Relaxed crystal structures

NaAgV2O4F4 (P2/c), relaxed in r2SCAN:
{"group": "P2/c", "cell": {"a": 10.233, "b": 5.845, "c": 4.943, "beta": 88.66}, "sites": [["Na", "2e", 0, 0.1749, 0.25], ["Ag", "2f", 0.5, 0.1764, 0.25], ["V", "4g", 0.263, 0.3395, 0.7542], ["O", "4g", 0.3369, 0.4037, 0.063], ["O", "4g", 0.3609, 0.1503, 0.6248], ["F", "4g", 0.1319, 0.1496, 0.8796], ["F", "4g", 0.1411, 0.3945, 0.4647]]}

Gd3YV4O16 (C222), relaxed in r2SCAN:
{"group": "C222", "cell": {"a": 6.326, "b": 10.171, "c": 10.174}, "sites": [["Gd", "2a", 0, 0, 0], ["Gd", "4k", 0.25, 0.25, 0.2512], ["Y", "2c", 0.5, 0, 0.5], ["V", "2b", 0, 0.5, 0], ["V", "2d", 0, 0, 0.5], ["V", "4k", 0.25, 0.25, 0.7475], ["O", "8l", 0.0784, 0.1589, 0.8395], ["O", "8l", 0.0785, 0.3423, 0.6562], ["O", "8l", 0.1722, 0.4086, 0.0913], ["O", "8l", 0.1737, 0.0908, 0.4091]]}

HgThV2O8 (I-4m2), relaxed in r2SCAN:
{"group": "I-4m2", "cell": {"a": 7.234, "c": 6.524}, "sites": [["Hg", "2a", 0, 0, 0], ["Th", "2c", 0, 0.5, 0.25], ["V", "2b", 0, 0, 0.5], ["V", "2d", 0, 0.5, 0.75], ["O", "8i", 0.1883, 0, 0.6576], ["O", "8i", 0.3203, 0, 0.0783]]}

NaVO2F2 (P2/c), relaxed in r2SCAN:
{"group": "P2/c", "cell": {"a": 10.201, "b": 5.82, "c": 4.947, "beta": 88.94}, "sites": [["Na", "2e", 0, 0.1746, 0.25], ["Na", "2f", 0.5, 0.1838, 0.25], ["V", "4g", 0.2658, 0.336, 0.7543], ["O", "4g", 0.339, 0.4074, 0.06], ["O", "4g", 0.3637, 0.1451, 0.6345], ["F", "4g", 0.1333, 0.1502, 0.8832], ["F", "4g", 0.1429, 0.3892, 0.466]]}
